Relaxed structures: Fm-3m CoSi2(111) on P63/mcm Ti5Si3(0001)

4 cells of CoSi2(111) on 1 of Ti5Si3(0001), with [1-10] along [11-20]; the film is strained by −0.9% and −0.9% in the plane and +0.8% along its normal. The learned potential PET-MAD placed the film on the substrate, for up to three pairs of terminations. DFT then relaxed up to 6 Å on each side of the interface, with the rest of the substrate held and the rest of the film rigid, and the same atoms of each slab alone.

The strained slab of Fm-3m CoSi2(111) alone (16 Co and 32 Si atoms), relaxed in r2SCAN+rVV10:
48
Lattice="7.44 0 0 -3.72 6.4432 0 0 0 24" pbc="T T F"
Si 0.004 0.006 6.692
Si 3.724 0.006 6.692
Si -1.856 3.228 6.692
Si 1.864 3.228 6.692
Co 0.01 2.15 7.379
Co 3.73 2.15 7.379
Co -1.85 5.372 7.379
Co 1.87 5.372 7.379
Si 1.871 1.075 8.165
Si 5.591 1.075 8.165
Si 0.012 4.297 8.165
Si 3.732 4.297 8.165
Si 0.005 2.153 9.668
Si 3.725 2.153 9.668
Si -1.855 5.375 9.668
Si 1.865 5.375 9.668
Co 1.865 1.079 10.466
Co 5.585 1.079 10.466
Co 0.005 4.301 10.466
Co 3.725 4.301 10.466
Si 0.01 0.003 11.232
Si 3.73 0.003 11.232
Si -1.85 3.224 11.232
Si 1.87 3.224 11.232
Si 1.859 1.083 12.754
Si 5.579 1.083 12.754
Si -0.001 4.305 12.754
Si 3.719 4.305 12.754
Co -0.004 0.009 13.542
Co 3.716 0.009 13.542
Co -1.864 3.23 13.542
Co 1.856 3.23 13.542
Si -0.001 2.157 14.332
Si 3.719 2.157 14.332
Si -1.861 5.379 14.332
Si 1.859 5.379 14.332
Si -0.002 0.008 15.837
Si 3.719 0.008 15.837
Si -1.861 3.23 15.837
Si 1.859 3.23 15.837
Co -0.002 2.155 16.638
Co 3.718 2.155 16.638
Co -1.862 5.376 16.638
Co 1.858 5.376 16.638
Si 1.857 1.084 17.268
Si 5.577 1.084 17.268
Si -0.003 4.305 17.268
Si 3.717 4.305 17.268

The interface (16 Co, 47 Si and 25 Ti atoms), relaxed in r2SCAN+rVV10:
88
Lattice="7.44 0 0 -3.72 6.4432 0 0 0 38.4" pbc="T T F"
Ti 3.716 2.153 7.156
Si 2.938 0.02 8.309
Si 5.954 2.535 8.31
Si 2.268 3.892 8.314
Ti 5.614 0.019 8.542
Ti 0.928 1.572 8.541
Ti 4.617 4.86 8.543
Ti -0.003 4.296 9.487
Ti 3.721 2.148 9.639
Ti 1.859 0.005 10.904
Ti 6.507 1.605 10.903
Si 1.445 2.544 10.928
Si -2.24 3.919 10.929
Ti 2.797 4.831 10.904
Si 0.795 6.422 10.929
Ti 3.719 2.148 12.177
Ti -0.001 4.295 12.18
Si 2.918 0 13.453
Ti 5.58 0 13.453
Ti 0.93 1.611 13.453
Si -1.459 2.527 13.453
Si 2.261 3.916 13.453
Ti -2.79 4.832 13.453
Ti 3.72 2.149 14.713
Ti 0.002 4.295 14.754
Ti 1.835 0.011 15.969
Ti 6.521 1.581 15.963
Si 1.453 2.567 16.047
Si -2.22 3.906 16.044
Ti 2.817 4.855 15.962
Si 0.778 6.418 16.042
Ti 3.725 2.149 17.203
Ti 0.004 4.303 17.481
Si 2.969 0.066 18.414
Si 5.911 2.542 18.4
Si 2.294 3.849 18.403
Ti 5.622 0.018 18.52
Ti 0.929 1.579 18.527
Ti 4.623 4.86 18.518
Ti 3.732 2.156 19.754
Si 0.015 0.003 20.558
Si 1.704 3.28 20.716
Si -1.709 3.358 20.709
Si 0.065 6.273 20.715
Co 1.877 1.07 21.246
Co 5.605 1.087 21.248
Co 3.732 4.304 21.252
Co 0.018 4.303 21.64
Si 0.01 2.089 22.179
Si 3.738 2.154 22.23
Si -1.895 5.417 22.183
Si 1.941 5.403 22.182
Si 1.871 1.084 23.646
Si 5.601 1.08 23.646
Si 3.74 4.312 23.648
Si 0.016 4.308 23.845
Co 3.737 2.158 24.43
Co 0.015 2.135 24.456
Co -1.866 5.396 24.461
Co 1.9 5.393 24.458
Si 0.015 0.014 25.268
Si 3.735 0.024 25.264
Si -1.854 3.228 25.262
Si 1.887 3.228 25.263
Si 0.022 2.159 26.766
Si 3.742 2.159 26.766
Si -1.838 5.38 26.766
Si 1.882 5.38 26.766
Co 0.021 0.008 27.555
Co 3.741 0.008 27.555
Co -1.839 3.23 27.555
Co 1.881 3.23 27.555
Si 1.882 1.085 28.345
Si 5.601 1.085 28.345
Si 0.022 4.307 28.345
Si 3.741 4.307 28.345
Si 0.022 0.011 29.85
Si 3.742 0.011 29.85
Si -1.838 3.232 29.85
Si 1.882 3.232 29.85
Co 1.883 1.084 30.651
Co 5.603 1.084 30.651
Co 0.023 4.305 30.651
Co 3.743 4.305 30.651
Si 0.02 2.158 31.281
Si 3.74 2.158 31.281
Si -1.84 5.379 31.281
Si 1.88 5.379 31.281

The interface (16 Co, 47 Si and 25 Ti atoms), relaxed in r2SCAN+rVV10:
88
Lattice="7.44 0 0 -3.72 6.4432 0 0 0 38.4" pbc="T T F"
Ti 3.717 2.154 7.406
Ti -0.004 4.294 7.406
Si 2.938 0.001 8.58
Si -1.47 2.546 8.586
Si 2.251 3.902 8.583
Ti 5.593 0.002 8.825
Ti 0.925 1.598 8.825
Ti -2.797 4.849 8.824
Ti 3.72 2.147 9.903
Ti -0.001 4.296 9.903
Ti -0.928 1.607 11.204
Si 1.461 2.529 11.244
Si -2.259 3.912 11.245
Ti 2.793 4.834 11.205
Ti -1.861 6.441 11.204
Si 0.801 6.442 11.246
Ti 3.72 2.148 12.481
Ti -0.001 4.295 12.481
Si 2.918 0 13.759
Ti 5.58 0 13.759
Ti 0.93 1.611 13.759
Si -1.459 2.527 13.759
Si 2.261 3.916 13.759
Ti -2.79 4.832 13.759
Ti 3.744 2.152 15.07
Ti -0.019 4.29 15.064
Ti -0.875 1.572 16.163
Ti 2.849 4.838 16.182
Si 1.509 2.565 16.344
Si 0.824 6.43 16.273
Ti -1.904 6.403 16.387
Si 5.184 3.83 16.457
Ti -0.063 4.437 17.75
Ti 3.655 1.918 17.843
Si 5.956 2.454 18.499
Si 2.203 3.951 18.495
Ti 6.134 0.004 18.558
Ti 0.918 1.8 18.745
Si -1.109 6.364 19.006
Ti 4.597 4.488 19.089
Si 2.784 2.971 20.493
Si -0.712 3.209 20.523
Si 0.867 6.326 20.519
Si 0.808 0.056 20.622
Co 4.786 2.089 20.907
Co 2.752 5.243 21.093
Co -0.998 5.337 21.124
Co 0.973 2.098 21.408
Si 4.632 4.191 21.941
Si 2.86 1.012 22.025
Si 6.495 1.015 22.033
Si 0.925 4.27 22.047
Si 4.677 2.086 23.447
Si -0.94 5.304 23.487
Si 2.786 5.301 23.466
Si 0.935 2.092 23.632
Co 4.645 4.216 24.214
Co 2.837 1.01 24.272
Co 6.496 0.996 24.284
Co 0.92 4.263 24.297
Si -0.94 3.159 25.074
Si 2.795 3.171 25.076
Si -2.775 6.363 25.059
Si 0.941 6.382 25.101
Si 2.791 1.013 26.582
Si 6.511 1.013 26.582
Si 0.931 4.235 26.582
Si 4.651 4.235 26.582
Co -0.932 3.16 27.371
Co 2.788 3.16 27.371
Co -2.792 6.382 27.371
Co 0.928 6.382 27.371
Si 0.931 2.087 28.161
Si 4.651 2.087 28.161
Si -0.929 5.309 28.161
Si 2.791 5.309 28.161
Si -0.929 3.16 29.666
Si 2.791 3.16 29.666
Si -2.789 6.382 29.666
Si 0.931 6.382 29.666
Co 0.93 2.085 30.466
Co 4.651 2.085 30.466
Co -0.929 5.306 30.466
Co 2.791 5.306 30.466
Si 2.789 1.014 31.097
Si 6.509 1.014 31.097
Si 0.929 4.235 31.097
Si 4.649 4.235 31.097
